Relaxed point defects in BiIn3S4 (Cc)

Each is one defect in a periodic cell, named by the atoms that it adds and removes. Nearby atoms may have rearranged, and its site needn't be the most stable one. Unless it was free, the lattice is the bulk crystal's, which may come from another functional.

Zn in place of one In atom (Bi6In17S24Zn, charge +1), loosely relaxed in r2SCAN+rVV10:
48
Lattice="4.866 -3.5739 8.4573 -1.8342 7.1478 8.5003 -8.5344 -3.5739 8.5433" pbc="T T T"
Bi -0.893 -0.61 4.247
Zn -0.881 3.279 5.582
S -1.919 -1.944 6.272
In 2.63 -2.767 6.682
In -4.111 0.87 6.695
S 1.186 -0.706 7.056
Bi -2.036 0.142 8.511
S -3.5 -1.836 9.274
S 0.215 4.209 9.538
S 0.262 -2.831 9.637
In 1.71 -0.628 9.639
S -6.436 0.735 9.613
In -4.999 2.949 9.698
S 3.88 -1.651 10.494
S -2.848 1.827 10.46
In 1.727 -4.414 10.9
In 1.646 2.695 10.891
In -1.932 4.268 10.941
In -1.817 -2.797 11.135
In -5.046 -0.735 11.07
S -6.377 -2.883 11.351
S 0.283 0.636 11.381
Bi -2.785 -0.542 12.836
S -4.564 -5.172 13.391
S 2.229 -1.587 13.421
S -4.585 2.024 13.419
S -0.646 -4.288 13.823
In -5.928 -3.002 13.942
S -7.235 -0.718 13.862
In 0.791 0.616 13.914
S -0.645 2.829 13.854
In -5.922 4.198 13.931
S 2.975 1.671 14.65
S -3.797 -1.946 14.804
In -2.819 -4.353 15.174
In -2.81 2.766 15.172
In -5.929 0.864 15.266
S -0.649 -0.679 15.546
S -7.296 2.973 15.714
Bi -3.641 -6.546 17.022
Bi -3.66 0.612 17.038
S -5.535 -2.029 17.631
S 1.199 1.528 17.597
In -6.944 2.796 18.265
S -4.685 2.002 19.021
In -3.756 -2.74 19.396
S -1.558 0.7 19.853
Bi -4.641 -0.456 21.181

Zn in place of one In atom (Bi6In17S24Zn, charge -1), loosely relaxed in r2SCAN+rVV10:
48
Lattice="4.866 -3.5739 8.4573 -1.8342 7.1478 8.5003 -8.5344 -3.5739 8.5433" pbc="T T T"
Bi -0.903 -0.61 4.277
S -1.948 -2.01 6.23
Zn -1.099 2.775 6.384
In 2.621 -2.772 6.671
In -3.966 0.769 6.764
S 1.199 -0.71 7.091
Bi -1.628 0.873 8.415
S -3.689 -2.027 9.123
S 0.282 -2.836 9.588
In 1.665 -0.583 9.664
S -6.427 0.757 9.667
In -4.982 3.002 9.652
S 3.846 -1.674 10.456
S -2.81 1.984 10.497
In 1.704 -4.37 10.946
In -1.905 -2.78 10.877
In -4.974 -0.809 10.944
In -1.911 4.381 10.897
S -6.434 -2.838 11.398
S 0.26 0.709 11.373
Bi -2.719 -0.614 12.743
S 2.12 -1.611 13.31
S -4.625 -5.138 13.376
S -4.639 1.904 13.39
S -0.611 -4.322 13.88
In -5.982 -2.954 13.935
In 0.803 0.544 13.913
S -0.647 2.785 13.888
In -5.942 4.12 13.904
S -7.469 -0.799 13.981
S -3.792 -1.942 14.735
S 2.971 1.507 14.763
In -2.83 -4.366 15.117
In -2.868 2.728 15.129
In -6.009 0.761 15.243
S -0.623 -0.748 15.579
S -7.359 2.879 15.597
Bi -3.636 -6.551 16.98
Bi -3.704 0.583 17.015
S 1.186 1.632 17.597
S -5.485 -2.01 17.705
S -8.222 0.763 18.178
In -6.838 2.99 18.208
S -4.665 1.928 19.05
In -3.728 -2.848 19.475
In -6.822 -0.804 19.525
S -1.545 0.7 19.827
Bi -4.579 -0.689 21.339

Mo in place of one Bi atom (Bi5In18MoS24, charge +1, atomic moments summing to 1.8 μB), loosely relaxed in r2SCAN+rVV10:
48
Lattice="4.866 -3.5739 8.4573 -1.8342 7.1478 8.5003 -8.5344 -3.5739 8.5433" pbc="T T T"
Bi -0.868 -0.575 4.29
S -1.929 -2.019 6.208
In -3.963 0.922 6.623
In -0.957 2.899 6.668
In 1.98 -2.894 6.972
S 1.089 -0.552 7.003
Mo 4.439 -3.307 7.973
Bi -1.782 0.719 8.5
S -3.895 -1.947 9.085
S 0.237 -2.79 9.478
In 1.722 -0.602 9.578
S -6.481 0.633 9.65
In -5.13 2.85 9.692
S 3.917 -1.854 9.91
S -2.866 2.113 10.442
In -1.981 -2.765 10.81
In 1.806 -4.186 10.855
In -1.815 4.446 10.958
In -5.095 -0.916 11.088
S 0.295 0.716 11.291
S -6.235 -3.13 11.663
Bi -2.745 -0.579 12.717
S -4.774 1.979 13.176
S 2.218 -1.403 13.275
S -0.772 2.839 13.648
In 0.832 0.731 13.835
In -5.924 4.234 13.764
S -7.35 -0.817 13.87
S -0.62 -4.283 13.978
In -5.725 -2.952 14.186
S -4.205 -5.567 14.379
S 2.954 1.834 14.743
S -3.582 -1.899 14.765
In -2.975 2.602 14.936
In -6.002 0.851 15.089
S -7.35 2.937 15.531
S -0.495 -0.567 15.615
In -1.891 -5.019 16.113
Bi -3.762 0.393 16.852
S 1.498 2.025 17.54
S -5.512 -1.99 17.603
S -8.276 0.777 18.043
In -6.837 2.948 18.14
S -4.666 1.939 18.939
In -6.861 -0.804 19.367
In -3.855 -2.911 19.556
S -1.49 0.854 19.636
Bi -4.706 -0.254 21.231

Mo in place of one Bi atom (Bi5In18MoS24, charge -1, atomic moments summing to 1.9 μB), relaxed in r2SCAN+rVV10:
48
Lattice="4.866 -3.5739 8.4573 -1.8342 7.1478 8.5003 -8.5344 -3.5739 8.5433" pbc="T T T"
Bi -0.983 -0.343 4.329
S -1.921 -1.92 6.249
In -4.09 0.932 6.665
In -0.963 2.88 6.83
S 1.174 -0.664 6.966
Mo 4.532 -3.472 8.259
Bi -1.867 0.55 8.481
S -3.619 -1.988 9.202
S -3.423 5.415 9.213
S 0.224 -2.851 9.532
In 1.743 -0.662 9.51
S -6.445 0.662 9.697
In -5.053 2.849 9.752
S 3.896 -1.893 10.118
S -2.836 1.998 10.482
In 1.681 2.668 10.846
In 1.741 -4.267 10.909
In -1.875 -2.847 10.958
In -4.93 -0.794 11.02
S 0.255 0.619 11.148
In -1.838 4.414 11.205
S -6.418 -2.83 11.39
Bi -2.675 -0.702 12.836
S -4.582 -5.201 13.296
S -4.667 2.03 13.317
S 2.203 -1.339 13.378
S -0.743 2.846 13.629
S -0.626 -4.257 13.817
In -5.842 -2.984 13.911
In 0.792 0.74 13.883
In -5.917 4.255 13.893
S -7.351 -0.75 13.954
S -3.683 -2.079 14.794
S 2.963 1.915 14.9
In 0.71 4.378 15.039
In -2.861 2.774 15.058
In -5.923 0.873 15.189
In -2.805 -4.756 15.3
S -7.3 2.953 15.637
S -0.585 -0.565 15.71
Bi -3.629 0.558 16.932
S -5.407 -2.055 17.661
S -8.262 0.787 18.19
In -6.821 2.989 18.212
S -4.644 1.893 18.972
In -3.778 -2.997 19.527
S -1.481 0.764 19.743
Bi -4.62 -0.569 21.229

Mo in place of one Bi atom (Bi5In18MoS24, atomic moments summing to 1 μB), loosely relaxed in r2SCAN+rVV10:
48
Lattice="4.866 -3.5739 8.4573 -1.8342 7.1478 8.5003 -8.5344 -3.5739 8.5433" pbc="T T T"
Bi -0.919 -0.486 4.316
S -1.923 -2.027 6.204
In -3.963 0.942 6.609
In -0.983 2.961 6.696
In 1.985 -2.922 6.934
S 1.07 -0.568 6.994
Mo 4.395 -3.331 7.966
Bi -1.776 0.715 8.477
S -3.867 -1.971 9.09
S 0.213 -2.81 9.471
In 1.728 -0.618 9.552
S -6.49 0.625 9.677
In -5.12 2.825 9.694
S 3.894 -1.888 9.903
S -2.849 2.112 10.431
In 1.805 -4.194 10.837
In -1.965 -2.773 10.834
In -1.834 4.492 10.994
In -5.086 -0.924 11.074
S 0.283 0.705 11.236
S -6.217 -3.131 11.676
Bi -2.743 -0.563 12.703
S -4.747 1.966 13.182
S 2.218 -1.357 13.271
S -0.797 2.853 13.585
In 0.812 0.756 13.813
In -5.914 4.231 13.765
S -7.354 -0.825 13.905
S -0.612 -4.281 13.967
In -5.719 -2.975 14.207
S -4.214 -5.529 14.399
S -3.583 -1.881 14.756
S 2.905 1.907 14.766
In -2.956 2.602 14.941
In -5.968 0.832 15.094
S -7.324 2.916 15.514
S -0.501 -0.558 15.618
In -1.871 -5.065 16.134
Bi -3.723 0.379 16.851
S 1.501 1.979 17.547
S -5.492 -1.993 17.599
S -8.278 0.805 18.053
In -6.817 2.94 18.141
S -4.645 1.93 18.944
In -6.864 -0.815 19.344
In -3.874 -2.954 19.621
S -1.469 0.837 19.65
Bi -4.735 -0.214 21.23

Mo in place of one Bi atom (Bi5In18MoS24, charge +2, atomic moments summing to 1 μB), loosely relaxed in r2SCAN+rVV10:
48
Lattice="4.866 -3.5739 8.4573 -1.8342 7.1478 8.5003 -8.5344 -3.5739 8.5433" pbc="T T T"
Bi -0.826 -0.605 4.275
S -1.943 -2.009 6.197
In -3.995 0.921 6.577
In -0.968 2.846 6.626
S 1.07 -0.514 7.005
In 1.924 -2.855 7.113
In -6.564 -1.545 7.728
Mo 4.466 -3.237 7.977
Bi -1.816 0.685 8.46
S -4.123 -1.949 9.025
S 0.275 -2.79 9.447
In 1.636 -0.537 9.611
S -6.524 0.628 9.625
In -5.138 2.817 9.669
S 3.924 -1.756 9.781
S -2.872 2.103 10.408
In 1.834 -4.2 10.834
In -1.968 -2.763 10.875
In -1.819 4.429 10.902
In -5.206 -0.961 11.097
S 0.248 0.774 11.331
S -6.267 -3.197 11.687
Bi -2.876 -0.429 12.695
S 2.197 -1.423 13.231
S -4.674 1.944 13.198
In -5.919 4.245 13.733
S -7.365 -0.771 13.811
S -0.738 2.864 13.763
In 0.839 0.736 13.857
S -0.668 -4.295 13.973
In -5.799 -2.85 14.197
S -4.149 -5.701 14.485
S -3.608 -1.891 14.691
S 3.008 1.766 14.75
In -2.958 2.634 15.005
In -5.971 0.834 15.082
S -7.319 2.923 15.449
S -0.515 -0.571 15.603
Bi -3.758 0.424 16.874
S 1.518 2.064 17.476
S -5.539 -1.964 17.605
S -8.253 0.748 18.024
In -6.847 2.894 18.158
S -4.659 1.941 18.93
In -3.874 -2.901 19.442
In -6.834 -0.774 19.429
S -1.468 0.835 19.629
Bi -4.56 -0.446 21.229

Rh in place of one In atom (Bi6In17RhS24, charge +2), loosely relaxed in r2SCAN+rVV10:
48
Lattice="4.866 -3.5739 8.4573 -1.8342 7.1478 8.5003 -8.5344 -3.5739 8.5433" pbc="T T T"
Bi -0.903 -0.659 4.377
S -2.062 -2.199 6.168
In 2.464 -2.717 6.554
In -4.173 0.818 6.62
In -1.209 2.837 6.847
S 1.139 -0.632 7.134
Bi -1.948 0.467 8.514
S -3.453 4.947 9.131
In -5.113 3 9.48
S 0.391 -2.907 9.632
In 1.764 -0.579 9.631
S -6.21 0.682 9.669
In -5.002 -3.788 9.951
S -3.362 -1.619 10.06
S 3.908 -1.693 10.411
S -3.13 1.727 10.487
In 1.962 -4.436 10.802
In -1.785 4.276 11.105
Rh -4.574 -0.102 11.242
S 0.281 0.791 11.183
In -1.362 -3.463 11.307
S -6.104 -1.972 11.512
Bi -2.499 -1.071 12.739
S -4.864 -5.023 13.217
S -4.928 1.598 13.173
S 2.115 -1.594 13.318
S -0.727 2.823 13.638
S -0.759 -4.374 13.719
In 0.805 0.61 13.681
In -6.008 3.995 13.67
In -6.053 -2.807 13.941
S -7.593 -0.694 14.114
S 2.869 1.688 14.666
S -3.794 -1.986 14.767
In -2.955 2.511 14.82
In -3.021 -4.476 14.974
S -0.726 -0.614 15.302
In -6.166 0.875 15.369
S -7.182 3.159 15.787
Bi -3.755 -6.658 16.865
Bi -3.745 0.47 16.88
S -5.361 -1.986 17.68
S -8.175 0.957 18.275
S -4.722 1.954 18.856
In -3.563 -2.933 19.387
In -6.703 -0.708 19.424
S -1.559 0.802 19.67
Bi -4.439 -0.779 21.22

Rh in place of one In atom (Bi6In17RhS24), loosely relaxed in r2SCAN+rVV10:
48
Lattice="4.866 -3.5739 8.4573 -1.8342 7.1478 8.5003 -8.5344 -3.5739 8.5433" pbc="T T T"
Bi -1.011 -0.569 4.437
S -2.035 -2.241 6.209
In 2.553 -2.714 6.581
In -4.134 0.809 6.64
In -1.128 2.859 6.895
S 1.198 -0.64 7.085
Bi -1.929 0.436 8.48
S -3.463 4.978 9.272
S -3.65 -1.62 9.539
S -6.337 0.691 9.538
S 0.388 -2.89 9.554
In 1.754 -0.61 9.625
In -5.069 2.922 9.596
In -4.995 -3.854 9.86
S 3.921 -1.658 10.455
S -3.082 1.621 10.497
In 1.805 -4.437 10.884
In -1.737 -2.895 10.965
Rh -4.539 -0.249 11.169
S 0.313 0.766 11.229
In -1.776 4.413 11.175
S -6.018 -2.1 11.518
Bi -2.55 -0.778 12.787
S -4.878 1.611 13.128
S -4.707 -5.071 13.29
S 2.156 -1.556 13.351
In 0.811 0.608 13.744
S -0.668 2.852 13.656
S -0.68 -4.342 13.759
In -6.04 4.063 13.755
In -5.904 -2.846 13.948
S -7.54 -0.762 14.079
S 2.888 1.715 14.68
S -3.698 -1.96 14.827
In -2.912 2.458 14.789
In -2.864 -4.423 15.076
In -6.068 0.81 15.262
S -0.562 -0.612 15.491
S -7.233 3.006 15.71
Bi -3.703 -6.597 16.924
Bi -3.721 0.492 16.894
S -5.433 -1.992 17.653
S -8.202 0.942 18.293
S -4.659 2.021 18.855
In -3.57 -2.847 19.335
In -6.73 -0.737 19.43
S -1.579 0.722 19.727
Bi -4.465 -0.713 21.216

Rh in place of one In atom (Bi6In17RhS24, charge +1, atomic moments summing to 0.7 μB), loosely relaxed in r2SCAN+rVV10:
48
Lattice="4.866 -3.5739 8.4573 -1.8342 7.1478 8.5003 -8.5344 -3.5739 8.5433" pbc="T T T"
Bi -0.962 -0.636 4.426
S -2.06 -2.238 6.203
In 2.508 -2.716 6.565
In -4.163 0.805 6.607
In -1.174 2.848 6.871
S 1.162 -0.646 7.118
Bi -1.943 0.432 8.475
S -3.454 4.974 9.217
In -5.085 2.959 9.534
S 0.371 -2.907 9.629
In 1.747 -0.607 9.636
S -6.292 0.679 9.607
S -3.534 -1.615 9.733
In -4.992 -3.833 9.885
S 3.909 -1.687 10.435
S -3.114 1.654 10.467
In 1.872 -4.445 10.869
In -1.784 4.34 11.142
In -1.561 -3.147 11.232
Rh -4.581 -0.208 11.16
S 0.291 0.782 11.204
S -6.068 -2.064 11.499
Bi -2.576 -0.887 12.788
S -4.882 1.591 13.154
S -4.789 -5.047 13.253
S 2.126 -1.571 13.325
S -0.699 2.832 13.646
S -0.72 -4.36 13.698
In 0.8 0.602 13.711
In -6.02 3.998 13.702
In -5.983 -2.831 13.945
S -7.566 -0.736 14.09
S 2.868 1.701 14.675
S -3.759 -1.964 14.817
In -2.926 2.476 14.821
In -2.934 -4.451 15.013
In -6.106 0.827 15.312
S -0.638 -0.619 15.419
S -7.215 3.065 15.735
Bi -3.736 -6.633 16.895
Bi -3.731 0.481 16.906
S -5.403 -1.998 17.671
S -8.193 0.944 18.286
S -4.68 1.997 18.869
In -3.584 -2.898 19.37
In -6.716 -0.725 19.43
S -1.568 0.738 19.694
Bi -4.45 -0.745 21.227

Rh in place of one In atom (Bi6In17RhS24, charge +4), loosely relaxed in r2SCAN+rVV10:
48
Lattice="4.866 -3.5739 8.4573 -1.8342 7.1478 8.5003 -8.5344 -3.5739 8.5433" pbc="T T T"
Bi -0.996 -0.562 4.333
S -2.05 -2.07 6.242
In 2.744 -2.737 6.494
In -0.991 2.573 6.478
In -4.226 0.915 6.707
S 1.188 -0.797 7.016
Bi -1.917 0.269 8.383
In 1.636 -0.627 9.543
S 0.122 -2.863 9.638
S -6.255 0.17 10.041
In -5.234 2.462 10.054
S -2.698 2.132 10.243
S 3.733 -1.763 10.42
S -3.315 -1.28 10.7
In 1.775 -4.353 10.82
In -1.78 4.551 10.931
In -1.775 -3.31 11.271
S -6.319 -2.775 11.265
S 0.367 0.724 11.308
Rh -5.27 -0.747 12.013
Bi -2.4 0.571 12.39
S -4.842 1.531 12.796
S -4.469 -5.066 13.34
S 1.93 -1.518 13.321
S -0.852 -4.041 13.603
S -7.29 -0.791 13.639
In -5.964 -3.096 13.824
In -6.134 4.52 13.795
S -0.644 2.727 13.939
S -3.874 -1.559 14.074
In 0.86 0.664 14.115
S 3.129 1.555 14.751
In -6.104 0.985 15.026
In -2.978 -3.924 15.367
S -7.197 3.177 15.631
In -2.655 2.818 15.728
S -0.603 -0.634 15.916
Bi -3.88 0.023 16.47
Bi -3.757 -6.831 17.013
S -5.436 -2.03 17.594
S 1.43 1.814 17.553
S -8.217 0.718 18.066
In -6.873 2.863 18.273
S -4.668 1.866 18.693
In -3.735 -3.001 19.433
In -6.735 -0.774 19.448
S -1.545 0.739 19.743
Bi -4.458 -0.744 21.212

Rh in place of one In atom (Bi6In17RhS24, charge +3, atomic moments summing to 0.7 μB), loosely relaxed in r2SCAN+rVV10:
48
Lattice="4.866 -3.5739 8.4573 -1.8342 7.1478 8.5003 -8.5344 -3.5739 8.5433" pbc="T T T"
Bi -0.907 -0.867 4.452
S -1.988 -2.423 6.265
In -4.023 0.877 6.373
In 2.394 -2.718 6.699
In -1.292 2.996 6.809
S 1.308 -0.554 7.376
Bi -1.884 0.513 8.332
In -5.038 -3.501 9.426
S -6.315 0.651 9.477
S -3.505 -1.463 9.581
S 0.258 -3.07 9.654
In 1.495 -0.835 10.004
S -3.188 1.768 10.249
S 3.817 -1.869 10.332
In 1.896 -4.465 10.873
In -1.996 4.224 10.949
Rh -4.486 -0.079 11.092
S -0.285 0.417 11.246
In -1.589 -3.34 11.374
In -7.844 -0.269 11.449
S -5.89 -1.999 11.541
Bi -2.42 -0.908 12.639
S 2.216 -1.434 13.114
S -4.874 1.532 13.055
S -4.745 -5.148 13.387
In 0.826 0.723 13.498
In -5.902 4.02 13.586
S -0.68 -4.403 13.75
S -0.71 2.86 13.699
In -5.881 -2.89 14.062
S -7.574 -0.926 14.18
S 2.953 1.775 14.414
In -2.922 2.243 14.818
S -3.722 -1.988 14.936
S -0.591 -0.612 15.207
In -6.102 0.788 15.198
S -7.29 3.008 15.432
In -2.526 -4.203 15.694
Bi -3.748 -6.751 16.787
Bi -3.866 0.222 16.864
S 1.307 1.491 17.508
In -0.33 -0.564 17.764
S -8.421 1.335 18.171
S -4.869 2.139 18.623
S -5.871 -1.493 19.181
S -1.606 0.709 19.612
In -6.718 0.718 19.797
Bi -3.995 -1.298 20.894

Ni in place of one In atom (Bi6In17NiS24, charge +1), loosely relaxed in r2SCAN+rVV10:
48
Lattice="4.866 -3.5739 8.4573 -1.8342 7.1478 8.5003 -8.5344 -3.5739 8.5433" pbc="T T T"
Bi -0.763 -0.623 4.348
S -1.932 -1.951 6.318
In 2.571 -2.673 6.514
In -1.113 2.642 6.582
In -4.2 0.878 6.695
S 1.233 -0.582 7.028
Bi -1.892 0.391 8.417
S -3.516 5.166 9.162
In 1.686 -0.611 9.569
S 0.313 -2.905 9.669
In -5.016 2.967 9.716
S -6.182 0.653 10.004
S -3.29 -2.076 10.387
S 3.832 -1.668 10.388
S -2.729 2.045 10.358
In 1.97 -4.305 10.899
Ni -5.054 -0.951 10.899
In -1.752 4.425 10.937
S -6.502 -2.685 11.125
S 0.271 0.697 11.23
In -1.497 -3.617 11.268
Bi -3.196 0.12 12.249
S -4.713 -5.012 13.195
S 1.966 -1.606 13.269
S -4.633 2.023 13.41
S -0.837 -4.209 13.721
In -5.976 -2.792 13.676
S -7.494 -0.654 13.838
In 0.725 0.614 13.835
S -0.681 2.818 13.766
In -5.928 4.31 13.882
S -3.805 -1.757 14.445
S 2.916 1.527 14.756
In -3.085 -4.173 15.088
In -6.087 0.891 15.234
In -2.778 2.685 15.323
S -0.679 -0.634 15.615
S -7.116 3.143 15.793
Bi -3.768 0.139 16.764
Bi -3.686 -6.543 16.875
S -5.386 -2.019 17.672
S -8.169 0.71 18.094
In -6.765 2.889 18.488
S -4.634 1.561 18.892
In -3.625 -2.881 19.477
In -6.777 -0.849 19.469
S -1.473 0.866 19.841
Bi -4.575 -0.724 21.289

Ni in place of one In atom (Bi6In17NiS24, charge -1, atomic moments summing to 1.6 μB), loosely relaxed in r2SCAN+rVV10:
48
Lattice="4.866 -3.5739 8.4573 -1.8342 7.1478 8.5003 -8.5344 -3.5739 8.5433" pbc="T T T"
Bi -0.878 -0.606 4.261
S -1.914 -1.968 6.273
In 2.666 -2.763 6.689
In -4.119 0.846 6.723
In -1.016 2.754 6.68
S 1.23 -0.692 7.066
Bi -1.882 0.514 8.51
S -3.751 -1.91 9.261
S 0.311 -2.825 9.609
In 1.747 -0.615 9.644
S -6.318 0.736 9.644
In -5.01 2.949 9.669
S 3.923 -1.639 10.511
S -2.822 1.937 10.508
Ni -5.254 -0.98 10.684
In 1.747 -4.381 10.912
In -1.857 4.349 10.918
In -1.862 -2.796 11.097
S 0.297 0.716 11.297
S -6.327 -2.838 11.388
Bi -3.236 -0.466 12.424
S 2.112 -1.612 13.335
S -4.537 -5.17 13.409
S -4.532 1.965 13.416
In 0.757 0.576 13.824
S -0.666 -4.3 13.853
In -5.923 -2.966 13.892
S -7.387 -0.731 13.89
S -0.624 2.847 13.851
In -5.918 4.192 13.957
S -3.815 -1.859 14.671
S 2.91 1.614 14.689
In -2.851 -4.241 15.172
In -5.915 0.787 15.212
In -2.771 2.732 15.211
S -0.663 -0.657 15.511
S -7.297 2.887 15.609
Bi -3.586 -6.477 17.015
Bi -3.658 0.508 17.006
S -5.434 -2.032 17.646
S 1.216 1.548 17.61
S -8.217 0.745 18.118
In -6.759 3 18.209
S -4.629 1.878 19.013
In -3.608 -2.775 19.448
In -6.779 -0.826 19.431
S -1.504 0.714 19.889
Bi -4.554 -0.579 21.272

Ni in place of one In atom (Bi6In17NiS24, atomic moments summing to 0.9 μB), relaxed in r2SCAN+rVV10:
48
Lattice="4.866 -3.5739 8.4573 -1.8342 7.1478 8.5003 -8.5344 -3.5739 8.5433" pbc="T T T"
Bi -0.898 -0.551 4.308
S -1.903 -1.997 6.295
In 2.691 -2.759 6.69
In -4.091 0.857 6.72
In -0.982 2.799 6.7
S 1.221 -0.708 7.087
Bi -1.823 0.561 8.496
S -3.845 -1.871 9.335
S 0.341 -2.835 9.612
S -6.347 0.796 9.611
In 1.767 -0.61 9.655
In -4.963 2.977 9.658
S 3.939 -1.647 10.529
Ni -5.471 -0.997 10.538
S -2.778 1.945 10.518
In 1.764 -4.403 10.927
In -1.789 -2.745 11.045
In -1.822 4.405 10.98
S 0.31 0.697 11.329
S -6.3 -2.827 11.425
Bi -3.502 -0.473 12.141
S -4.564 -5.156 13.39
S 2.17 -1.599 13.356
S -4.484 1.922 13.412
S -0.647 -4.272 13.84
In 0.807 0.594 13.845
S -0.595 2.855 13.842
S -7.361 -0.728 13.93
In -5.904 4.205 13.941
In -5.933 -2.962 13.964
S -3.786 -1.813 14.559
S 2.945 1.644 14.703
In -2.857 -4.208 15.13
In -5.863 0.77 15.246
In -2.734 2.729 15.184
S -0.635 -0.642 15.504
S -7.216 2.89 15.634
Bi -3.557 -6.443 17.011
Bi -3.601 0.57 17.028
S -5.439 -2.037 17.63
S 1.265 1.557 17.626
S -8.202 0.741 18.133
In -6.771 2.951 18.258
S -4.572 1.96 19.029
In -3.633 -2.762 19.438
In -6.768 -0.845 19.439
S -1.483 0.692 19.891
Bi -4.547 -0.571 21.259

Ni in place of one In atom (Bi6In17NiS24, charge +2, atomic moments summing to 0.9 μB), loosely relaxed in r2SCAN+rVV10:
48
Lattice="4.866 -3.5739 8.4573 -1.8342 7.1478 8.5003 -8.5344 -3.5739 8.5433" pbc="T T T"
Bi -0.795 -0.612 4.356
S -1.956 -1.98 6.285
In 2.565 -2.693 6.54
In -1.114 2.678 6.608
In -4.178 0.912 6.668
S 1.208 -0.617 7.088
Bi -1.871 0.41 8.404
S -3.51 5.14 9.149
In 1.684 -0.624 9.627
In -5.018 3.001 9.643
S 0.315 -2.918 9.679
S -6.286 0.717 9.848
S -3.172 -2.005 10.237
S 3.852 -1.685 10.408
S -2.774 2.011 10.352
Ni -4.995 -0.884 10.602
In 1.959 -4.34 10.885
In -1.765 4.398 10.97
S -6.37 -2.574 11.18
S 0.231 0.697 11.246
In -1.484 -3.616 11.269
Bi -3.157 0.039 12.304
S -4.752 -4.992 13.239
S 2.002 -1.576 13.258
S -4.643 1.922 13.376
S -0.84 -4.198 13.703
In -6.004 -2.803 13.8
S -7.495 -0.659 13.849
In 0.748 0.638 13.83
S -0.697 2.82 13.772
In -5.937 4.274 13.848
S -3.812 -1.754 14.481
S 2.924 1.563 14.757
In -3.077 -4.2 15.108
In -6.105 0.886 15.257
In -2.779 2.68 15.346
S -0.691 -0.609 15.561
S -7.139 3.151 15.77
Bi -3.795 0.142 16.804
Bi -3.699 -6.577 16.889
S -5.396 -2.031 17.68
S -8.184 0.74 18.107
In -6.789 2.926 18.453
S -4.68 1.616 18.909
In -3.656 -2.886 19.518
In -6.799 -0.848 19.465
S -1.487 0.824 19.822
Bi -4.556 -0.691 21.302

Ni in place of one In atom (Bi6In17NiS24, charge +3), loosely relaxed in r2SCAN+rVV10:
48
Lattice="4.866 -3.5739 8.4573 -1.8342 7.1478 8.5003 -8.5344 -3.5739 8.5433" pbc="T T T"
Bi -0.876 -0.317 4.417
S -2.368 1.849 5.911
S -1.959 -2.016 6.258
In 2.497 -2.667 6.562
S 1.129 -0.547 6.947
In -0.703 3.389 6.95
In -4.501 0.699 7.183
Bi -2.13 -0.393 8.487
S -3.549 5.121 9.192
S 0.199 4.129 9.354
S 0.328 -2.927 9.486
In 1.73 -0.694 9.536
In -4.952 3 9.78
S -6.156 0.7 10.009
S -3.211 -2.065 10.239
S -2.6 1.997 10.167
S 3.869 -1.651 10.549
Ni -4.972 -0.921 10.763
In 1.589 2.53 10.827
In 1.936 -4.289 10.859
In -1.422 -3.762 11.138
S -6.375 -2.677 11.064
In -1.82 4.433 11.095
S 0.375 0.378 11.464
Bi -3.157 0.28 12.113
S -4.743 -5.078 13.224
S -4.56 2.193 13.224
S -0.855 -4.108 13.725
In -5.962 -2.814 13.685
S -7.429 -0.572 13.817
S -0.64 2.754 13.782
In -6.051 4.449 13.856
In 0.834 0.534 14.009
S -3.773 -1.792 14.39
S 2.888 1.859 14.681
In -5.894 0.964 15.017
In -3.132 -4.197 15.064
In -2.734 2.583 15.235
S -0.7 -0.647 15.639
S -7.182 3.076 15.651
Bi -3.764 0.068 16.67
Bi -3.74 -6.489 16.939
S -5.484 -2.113 17.58
In -6.876 2.836 18.246
S -4.762 1.565 18.765
In -3.666 -2.775 19.483
S -1.581 0.951 19.816
Bi -4.714 -0.444 21.076

Cr in place of one In atom (Bi6CrIn17S24, charge +3, atomic moments summing to 3.3 μB), loosely relaxed in r2SCAN+rVV10:
48
Lattice="4.866 -3.5739 8.4573 -1.8342 7.1478 8.5003 -8.5344 -3.5739 8.5433" pbc="T T T"
Bi -0.748 -0.699 4.279
S -1.927 -2.198 6.146
In 2.699 -2.65 6.485
In -4.036 0.828 6.611
In -1.002 2.602 6.581
S 1 -0.82 7.212
Bi -1.829 0.429 8.493
S -6.374 0.645 9.563
In -5.028 2.891 9.597
S 0.135 -2.993 9.73
In 1.579 -0.746 9.664
S 3.798 -1.705 10.331
S -2.755 2.001 10.415
S -6.557 -2.723 10.812
In -1.842 4.439 10.75
In 1.88 -4.432 10.87
S -3.299 -1.449 11.019
S 0.276 0.649 11.33
In -1.75 -3.381 11.406
Cr -5.667 -0.651 11.496
Bi -2.605 0.337 12.742
S -4.984 1.388 12.792
S 2.152 -1.625 13.235
S -4.763 -4.55 13.416
S -0.763 -4.224 13.654
In -5.925 4.209 13.715
S -7.315 -0.892 13.806
In 0.932 0.625 13.886
S -0.626 2.784 13.878
S -3.525 -1.616 14.691
S 3.128 1.532 14.656
In -5.876 -2.716 14.761
In -5.961 0.855 15.081
In -2.854 -4.161 15.232
S -0.53 -0.676 15.483
S -7.163 3.027 15.517
In -2.465 2.857 15.718
Bi -3.704 0.275 16.764
Bi -3.606 -6.58 16.856
S -5.59 -2.043 17.446
S 1.221 1.556 17.485
S -8.247 0.673 17.93
In -6.951 2.892 18.183
S -4.803 1.882 18.839
In -3.759 -2.868 19.146
In -6.875 -0.831 19.376
S -1.54 0.691 19.743
Bi -4.513 -0.75 21.102
